Relaxed structures: amorphous Ga33Si30Sn21Mg16 oxide

A learned potential made each cell by melting and quenching, and DFT then relaxed it at 0 K.

A cell of the glass, with its volume free (Ga12Mg6O62Si11Sn8), relaxed in r2SCAN+rVV10:
99
Lattice="10.9862 0 0 0 10.9862 0 0 0 10.9862" pbc="T T T"
O 9.577 8.726 0.013
O 1.663 3.742 0.22
Ga 3.654 4.284 0.179
Sn 6.2 7.338 0.217
O 4.274 8.269 0.327
O 2.58 0.082 0.351
O 3.884 2.381 0.364
O 8.258 6.416 0.361
Sn 2.433 7.349 1.079
O 8.409 0.353 1.239
Si 7.419 1.636 1.319
Ga 9.196 7.696 1.597
O 0.034 10.62 1.565
O 5.915 1.091 1.754
O 4.61 4.428 1.788
O 0.262 7.345 1.799
O 7.11 8.057 1.859
O 1.537 1.917 2.088
Sn 4.35 2.514 2.279
Sn 1.939 10.891 2.259
O 7.773 2.724 2.506
O 2.279 5.933 2.49
O 2.402 8.83 2.509
Mg 9.394 10.754 2.793
O 4.95 6.944 2.882
O 9.308 6.155 3.068
O 9.492 8.87 3.066
O 3.673 0.757 3.194
Sn 0.338 5.892 3.234
Si 6.121 8 3.163
Ga 0.341 8.731 3.24
O 5.212 9.342 3.284
Si 1.478 2.836 3.465
O 0.336 3.969 3.471
Mg 3.919 5.342 3.481
Sn 5.596 0.244 3.675
O 3.028 3.411 3.681
O 7.589 0.043 3.907
Si 7.108 3.222 3.93
O 5.599 2.483 3.966
Mg 3.612 8.212 4.012
O 1.088 10.28 3.978
O 6.98 4.79 4.16
O 9.895 0.809 4.391
Ga 8.091 6.232 4.471
O 7.009 7.824 4.521
O 0.595 7.405 4.621
O 1.386 1.871 4.749
Si 8.419 0.932 5.02
O 7.92 2.461 5.122
O 3.472 6.431 5.057
Ga 0.447 0.38 5.391
Mg 3.25 2.023 5.432
O 5.482 10.936 5.593
O 3.942 8.69 5.982
Mg 6.946 9.539 5.978
O 8.88 6.362 6.086
O 8.324 0.08 6.381
Ga 0.682 7.974 6.438
O 2.895 0.458 6.549
Si 3.521 7.163 6.491
O 0.729 9.801 6.516
O 3.217 3.273 6.799
Ga 4.302 10.273 6.971
O 10.941 1.13 7.14
O 2.095 7.198 7.261
Si 8.897 7.114 7.484
O 7.878 8.426 7.495
O 4.62 6.668 7.584
Ga 9.239 0.808 7.845
O 10.395 7.68 7.783
O 6.015 10.007 7.826
Sn 1.527 0.092 8.025
Si 2.597 3.347 8.226
O 8.492 2.371 8.39
O 1.306 4.33 8.355
O 3.241 10.047 8.636
O 8.464 6.189 8.742
Si 7.255 9.461 8.689
O 2.166 1.882 9.018
Ga 4.215 5.836 9.08
O 8.458 10.538 9.078
O 3.794 4.019 9.217
O 0.258 10.268 9.355
Mg 0.038 8.226 9.671
Si 8.806 2.629 9.938
Ga 1.065 4.996 9.999
O 6.8 8.72 10.008
Si 9.128 5.736 10.148
O 10.707 6.233 10.214
O 9.277 4.145 10.256
O 10.051 1.649 10.374
O 5.483 5.729 10.4
Ga 3.2 9.547 10.369
O 2.762 5.952 10.516
O 1.732 8.442 10.598
Sn 9.892 10.687 10.839
Ga 2.114 1.927 10.94
O 7.476 2.366 10.874

A cell of the glass, with its volume free (Ga12Mg6O62Si11Sn8), relaxed in r2SCAN+rVV10:
99
Lattice="10.664 0 0 0 10.664 0 0 0 10.664" pbc="T T T"
Ga 2.231 6.556 0.118
Si 5.076 3.875 0.183
Sn 10.015 6.958 0.241
O 0.013 0.582 0.295
O 8.917 5.239 0.296
O 5.306 9.643 0.598
Ga 7.65 2.55 1.028
O 6.49 3.979 0.999
Si 3.129 0.949 1.147
O 3.821 3.981 1.14
O 3.518 7.346 1.059
O 2.315 10.198 1.245
O 7.127 0.875 1.277
O 0.876 6.028 1.299
Mg 7.645 5.631 1.65
Ga 5.258 7.67 1.555
O 7.13 9.088 1.823
O 4.565 0.968 1.865
O 2.269 2.103 1.931
Si 5.949 10.602 1.897
Mg 0.278 1.526 1.999
O 9.242 2.68 2.12
O 9.197 7.053 2.196
Mg 2.838 8.651 2.345
O 6.114 6.333 2.517
Ga 3.493 3.324 2.796
Ga 8.612 8.685 2.8
O 4.606 8.582 3.111
O 9.849 9.99 3.119
Mg 0.126 6.252 3.193
O 7.702 4.46 3.282
Si 9.03 3.561 3.498
O 6.084 0.004 3.594
O 3.802 5.177 3.577
O 1.518 8.755 3.728
O 0.987 0.919 3.766
O 5.108 2.986 3.78
O 10.268 4.508 3.897
Sn 5.825 5.008 4.004
Si 0.537 10.039 3.999
O 7.645 8.394 4.406
O 2.25 3.517 4.519
Ga 5.795 8.83 4.452
O 1.617 6.232 4.573
Ga 5.258 1.31 4.692
O 8.956 2.586 4.799
Si 2.715 5.081 4.808
O 10.024 7.672 4.91
Ga 2.053 1.704 5.141
O 3.589 0.81 5.211
O 5.564 6.763 5.24
Ga 1.204 7.874 5.516
O 0.629 9.912 5.646
Si 8.699 8.21 5.675
Mg 10.499 3.8 5.778
O 6.627 4.347 5.802
O 6.494 1.504 6.117
O 5.659 9.678 6.098
Ga 7.811 2.77 6.227
O 3.555 5.349 6.18
O 3.516 8.045 6.335
O 0.71 2.015 6.381
Si 4.429 6.696 6.42
O 8.741 9.694 6.421
Ga 10.308 0.39 6.714
Ga 7.549 5.541 6.838
O 8.12 7.198 6.753
O 0.963 4.77 7.044
O 8.864 4.159 7.108
O 8.784 1.414 7.335
O 0.995 7.47 7.254
Sn 7.094 10.617 7.366
Sn 4.336 9.403 7.664
O 5.143 6.714 7.882
O 3.257 2.573 7.973
Mg 1.491 3.125 7.989
Si 1.008 6.073 8.029
O 4.98 0.584 8.24
O 6.223 9.018 8.447
O 0.221 0.042 8.452
O 7.232 5.408 8.684
O 10.266 6.036 8.94
O 2.841 9.285 8.857
Si 4.117 1.75 8.994
O 2.202 5.843 9.111
O 10.623 2.977 9.164
Sn 9.131 4.357 9.202
Si 5.889 6.171 9.235
O 7.861 0.082 9.286
Sn 9.535 1.242 9.424
O 4.87 5.121 9.848
O 5.189 2.545 9.923
O 8.193 2.689 9.929
Sn 1.391 9.984 9.991
O 3.06 1.125 10.162
O 8.912 8.443 10.272
Sn 7.091 9.148 10.302
O 6.264 7.179 10.476
O 0.993 8.124 10.533

A cell of the glass, with its volume free (Ga12Mg6O62Si11Sn8), relaxed in r2SCAN+rVV10:
99
Lattice="10.8066 0 0 0 10.8066 0 0 0 10.8066" pbc="T T T"
O 5.939 7.706 0.132
Si 2.615 9.325 0.174
Ga 1.716 1.62 0.439
Ga 0.057 7.774 0.396
Si 5.568 9.263 0.428
O 5.611 5.176 0.514
Sn 7.105 2.171 0.57
O 9.471 4.712 0.57
O 9.564 9.126 0.596
O 4.021 9.438 0.95
Sn 3.994 3.995 1.125
Si 6.118 6.549 1.235
O 0.032 1.117 1.266
O 1.575 8.566 1.265
O 2.989 2.304 1.533
O 6.525 9.88 1.544
O 2.95 5.521 1.748
O 7.733 6.554 1.685
Si 9.091 5.564 1.843
O 7.231 3.727 1.875
O 10.122 6.915 1.881
O 6.715 1.486 2.566
O 5.319 6.903 2.555
Sn 8.934 8.465 2.565
Si 0.116 0.649 2.858
O 4.831 3.353 2.951
O 10.439 9.829 2.961
O 1.727 0.311 3.1
Si 6.422 3.014 3.101
O 9.209 4.975 3.325
Sn 1.56 9.061 3.34
Ga 6.429 10.595 3.298
Mg 3.332 1.655 3.383
O 1.608 3.933 3.679
Sn 2.648 5.633 3.689
O 7.422 9.008 3.684
O 10.126 1.541 3.846
O 1.235 7.052 3.815
O 4.681 0.212 3.891
O 3.386 8.779 3.867
Ga 5.547 7.289 4.289
O 9.325 7.808 4.535
O 7.06 3.292 4.563
Ga 8.027 4.909 4.664
O 4.155 6.202 4.844
Si 4.194 9.778 4.866
O 7.224 0.174 5.087
O 6.856 6.269 5.075
O 2.623 2.13 5.176
Si 1.733 3.472 5.251
Ga 0.108 7.384 5.286
O 5.43 8.821 5.29
O 0.931 9.115 5.346
Ga 8.138 9.252 5.546
Mg 10.013 1.503 5.739
O 2.429 4.831 5.845
O 0.274 3.315 5.987
O 3.435 10.412 6.138
Sn 6.804 1.71 6.271
O 5.022 2.399 6.303
O 9.592 10.22 6.259
O 8.631 5.102 6.384
Ga 3.759 5.883 6.7
Si 0.36 10.027 6.652
O 0.839 0.755 6.762
Ga 3.489 1.475 6.772
O 0.252 6.414 6.827
O 8.59 2.185 6.874
Ga 10.316 4.687 6.972
O 7.684 8.298 7.037
Sn 7.205 6.437 7.147
O 3.048 7.524 7.171
O 5.385 5.581 7.578
O 2.513 2.782 7.781
O 0.944 9.138 7.878
Mg 3.158 9.457 7.897
O 6.613 0.945 8.199
Mg 0.631 2.077 8.306
O 3.958 0.507 8.434
Sn 1.496 7.168 8.385
O 10.218 3.871 8.578
O 2.348 5.288 8.562
Mg 8.449 1.563 8.767
O 7.659 5.794 8.994
Si 2.613 3.771 9.07
Si 5.384 0.6 9.216
O 10.261 0.846 9.192
Mg 5.911 4.714 9.355
Ga 8.913 4.592 9.649
O 7.522 3.271 9.724
O 0.112 6.825 9.724
O 2.714 8.406 9.659
O 5.644 9.894 9.75
O 4.038 3.85 9.882
O 1.523 2.994 10.038
O 5.389 1.594 10.537
O 1.974 10.747 10.597
O 8.172 0.743 10.708
Ga 9.863 0.069 10.757

A cell of the glass, with its volume free (Ga12Mg6O60Si11Sn7), relaxed in r2SCAN+rVV10:
96
Lattice="10.6187 0 0 0 10.6187 0 0 0 10.6187" pbc="T T T"
O 4.002 9.509 0.023
Mg 9.827 9.943 0.008
Si 3.842 0.537 0.171
O 5.261 1.34 0.214
Ga 9.4 6.894 0.155
O 5.47 7.581 0.326
Ga 7.069 8.761 0.479
O 1.074 9.786 0.634
O 9.288 1.042 1.043
O 0.421 6.856 0.973
O 6.288 4.261 1.104
Mg 6.9 0.995 1.248
O 8.065 5.955 1.235
O 2.811 7.442 1.208
O 2.897 1.137 1.31
Si 4.2 8.339 1.324
O 8.881 8.615 1.277
O 6.422 9.818 1.796
O 8.948 3.615 1.978
Si 7.646 4.555 2.016
O 3.706 9.502 2.494
Sn 1.864 10.521 2.488
Ga 1.297 7.217 2.602
O 5.013 7.472 2.684
Sn 9.441 1.933 2.972
Ga 9.41 9.1 2.983
O 7.243 1.914 3.06
O 0.642 8.933 3.105
O 0.779 1.508 3.175
Mg 5.435 9.465 3.415
O 7.09 4.851 3.519
O 9.111 0.126 3.83
O 0.223 6.337 3.837
Si 4.246 7.053 4.038
O 2.648 7.487 3.992
Si 6.598 1.563 4.53
O 8.688 8.401 4.537
O 9.63 3.179 4.594
O 4.221 5.55 4.563
O 6.378 10.575 4.594
Ga 0.045 4.728 4.744
O 2.275 10.538 4.657
O 5.335 2.453 4.945
O 1.695 3.845 4.885
Si 7.388 5.347 5.004
Mg 1.561 1.815 5.138
O 4.83 8.293 5.087
O 8.964 5.562 5.241
O 6.661 6.726 5.355
Ga 9.864 7.248 5.411
Ga 8.109 10.084 5.389
Sn 2.324 8.809 5.618
O 7.73 1.558 5.779
Sn 2.615 5.35 5.846
Ga 9.047 2.726 6.281
O 7.027 4.337 6.258
Si 5.941 7.842 6.286
O 0.507 8.342 6.309
Ga 5.424 3.393 6.494
O 0.663 5.717 6.48
O 10.546 1.623 6.575
O 3.01 7.156 6.558
O 6.982 9.062 6.641
O 2.69 1.674 6.966
O 3.859 4.326 6.992
O 9.177 10.113 7.082
O 8.987 7.12 7.243
O 3.405 9.632 7.282
Si 10.319 0.482 7.685
O 5.496 7.339 7.718
O 9.274 3.811 7.754
Si 2.651 0.312 7.857
Mg 8.028 5.411 7.904
Ga 0.36 7.131 7.963
O 1.116 10.425 8.026
O 5.282 2.465 8.084
Mg 3.721 7.834 8.27
Sn 8.236 8.675 8.29
Sn 3.184 3.072 8.442
O 1.345 3.801 8.397
Si 10.483 4.149 8.866
O 1.944 7.464 8.964
O 9.755 0.949 9.158
O 6.636 4.863 9.179
O 10.137 5.713 9.206
O 3.165 0.936 9.292
O 10.075 8.372 9.356
O 7.75 7.248 9.769
O 7.689 9.901 9.759
Sn 5.816 3.162 9.953
O 3.931 3.826 10.068
O 10.109 3.28 10.19
Si 9.164 1.994 10.31
O 7.588 2.223 10.251
Ga 6.482 6.008 10.617
Ga 1.48 8.099 10.597

A cell of the glass, with its volume free (Ga12Mg6O62Si11Sn8), relaxed in r2SCAN+rVV10:
99
Lattice="10.8021 0 0 0 10.8021 0 0 0 10.8021" pbc="T T T"
Si 5.672 6.872 0.081
O 7.101 9.821 0.088
O 5.076 5.405 0.176
O 5.393 2.077 0.259
O 2.532 4.256 0.443
O 0.402 2.679 0.509
Ga 9.258 2.879 0.483
O 7.321 6.721 0.487
O 8.273 1.288 0.671
Si 1.944 5.778 0.658
O 7.38 3.839 0.795
Ga 8.083 8.391 0.795
O 0.738 10.415 0.771
Mg 5.191 9.962 0.922
O 0.407 5.438 1.047
O 9.826 8.531 0.969
O 5.172 7.95 1.267
Mg 6.696 2.042 1.634
Mg 1.981 1.024 1.656
Ga 7.787 5.298 1.833
O 2.714 6.601 1.816
O 3.779 0.224 2.053
Ga 0.502 3.882 2.129
O 9.517 3.216 2.352
Sn 0.038 9.349 2.407
O 7.448 8.635 2.526
O 6.174 0.271 2.652
O 9.112 6.168 2.752
O 1.607 2.616 2.965
O 6.333 5.644 2.998
O 6.861 3.119 3.225
Sn 5.934 7.565 3.163
Si 4.661 0.582 3.344
O 0.581 7.709 3.385
O 1.385 10.497 3.378
O 0.746 5.116 3.613
Ga 2.744 6.306 3.579
Si 10.449 6.358 3.61
Ga 7.57 10.183 3.608
O 3.573 4.567 3.74
O 9.427 9.841 3.817
Ga 8.553 2.753 3.881
O 4.615 2.052 4.031
Sn 5.472 4.06 4.209
O 4.312 7.427 4.178
O 8.038 1.08 4.583
O 4.429 10.299 4.579
Sn 2.253 3.295 4.735
O 6.631 8.999 4.826
Si 1.357 0.276 4.903
O 8.704 4.144 4.956
O 0.048 1.206 5.127
O 10.185 6.591 5.242
O 2.532 1.299 5.27
Ga 9.473 0.106 5.392
O 2.413 6.58 5.388
O 5.647 5.425 5.7
Si 5.441 9.67 5.721
Mg 0.932 7.692 5.929
Ga 4.176 6.766 6.035
O 1.352 9.824 6.036
O 0.99 4.018 6.139
Mg 4.323 1.586 6.152
Sn 10.006 4.809 6.185
O 3.6 3.504 6.265
O 6.075 2.718 6.409
O 5.863 0.15 6.578
O 4.78 8.553 6.741
O 8.695 10.632 6.954
Sn 7.447 1.362 7.124
Sn 5.215 4.304 7.392
O 8.709 2.89 7.474
Mg 2.151 4.861 7.58
O 9.042 5.448 7.735
O 3.952 5.865 7.672
O 1.044 6.704 7.677
Ga 2.035 10.43 7.739
O 3.512 0.709 7.765
O 2.634 8.681 8.39
Si 8.46 4.142 8.513
Ga 4.492 8.799 8.682
O 6.833 4.394 8.771
O 1.514 3.616 8.878
O 0.917 0.216 8.989
O 4.575 3.235 8.965
Si 1.479 7.571 8.953
O 7.082 0.995 9.072
O 5.561 7.592 9.456
O 0.331 8.546 9.519
Sn 4.204 1.35 9.575
O 9.292 3.913 9.836
O 9.374 10.467 9.808
O 4.509 10.197 9.91
Si 0.126 10.083 10.041
O 2.142 6.674 10.106
Si 7.95 0.256 10.226
Si 1.708 3.124 10.348
Ga 5.817 3.832 10.394
O 2.585 1.747 10.638

A cell of the glass, with its volume free (Ga12Mg6O62Si11Sn8), relaxed in r2SCAN+rVV10:
99
Lattice="10.5273 0 0 0 10.5273 0 0 0 10.5273" pbc="T T T"
O 3.638 3.488 0.324
Ga 8.91 5.319 0.406
O 8.923 8.788 0.408
O 2.101 5.714 0.454
O 7.364 6.302 0.74
O 0.625 0.646 0.788
O 3.144 1.248 1.009
O 10.282 6.592 1.087
O 5.799 2.064 1.163
Ga 5.918 5.335 1.301
Si 2.755 2.776 1.512
O 1.262 3.262 1.466
O 1.126 8.502 1.624
Sn 2.309 10.071 1.641
Mg 10.002 2.364 1.683
O 9.554 4.324 1.926
Ga 0.814 5.103 1.854
Ga 9.55 8.065 2.044
O 4.408 5.857 2.054
O 4.172 9.462 2.254
O 8.03 1.777 2.429
Si 6.599 2.517 2.424
O 6.823 4.126 2.45
O 3.304 2.863 3.015
O 8.464 6.829 3.345
O 9.21 9.314 3.332
O 10.381 1.544 3.429
O 1.705 5.329 3.408
O 5.95 7.744 3.412
Ga 8.825 0.537 3.504
Ga 3.4 5.865 3.492
Mg 8.439 4.766 3.556
Si 4.646 8.717 3.59
O 5.71 2.181 3.786
O 2.067 10.373 3.753
O 3.378 7.714 4.065
Si 4.313 2.858 4.264
Si 7.175 7.126 4.275
O 0.57 7.57 4.253
Ga 0.946 1.017 4.747
O 4.298 4.467 4.722
Ga 1.866 8.774 4.73
O 10.134 4.99 4.855
O 6.949 5.599 4.891
O 4.962 9.661 4.893
O 8.262 0.35 5.23
O 8.626 3.123 5.159
Si 0.446 6.356 5.319
Mg 9.238 8.935 5.353
O 3.511 2.091 5.506
O 7.389 8.11 5.597
O 0.889 2.675 5.703
Si 10.06 3.591 5.718
O 0.419 10.044 5.807
Ga 7.569 1.815 6.035
O 1.825 5.726 6.028
O 5.93 2.811 6.264
Sn 5.662 4.944 6.29
O 4.838 6.925 6.285
O 9.975 7.068 6.412
Mg 2.482 3.797 6.527
O 2.161 8.395 6.578
Sn 5.712 8.815 6.574
Sn 4.639 1.294 6.998
Ga 3.072 6.787 6.969
O 6.444 0.299 7.091
O 10.041 4.088 7.296
O 4.07 9.902 7.446
O 4.035 4.753 7.46
Ga 0.918 9.413 7.54
O 7.179 4.82 7.727
Mg 9.133 5.897 7.71
O 8.225 2.224 7.805
O 8.546 9.551 8.314
O 1.875 4.118 8.427
O 3.576 1.913 8.511
O 5.709 8.151 8.537
O 0.697 0.349 8.566
Si 7.414 3.449 8.653
Si 0.318 3.958 8.784
O 2.844 6.891 8.814
O 8.356 7.088 8.929
Sn 7.434 0.548 8.951
O 6.162 2.437 8.982
O 0.212 8.256 8.984
Ga 4.367 9.235 9.216
O 10.216 5.278 9.437
Si 9.084 8.436 9.39
Sn 3.39 5.031 9.507
Mg 6.581 6.665 9.46
O 0.119 2.625 9.624
O 5.608 0.018 9.846
Si 10.523 0.998 9.856
O 8.071 3.886 10.015
O 5.279 5.333 9.997
O 8.906 0.945 10.202
Sn 4.65 1.796 10.182
O 2.873 9.132 10.284
Sn 1.483 7.509 10.411
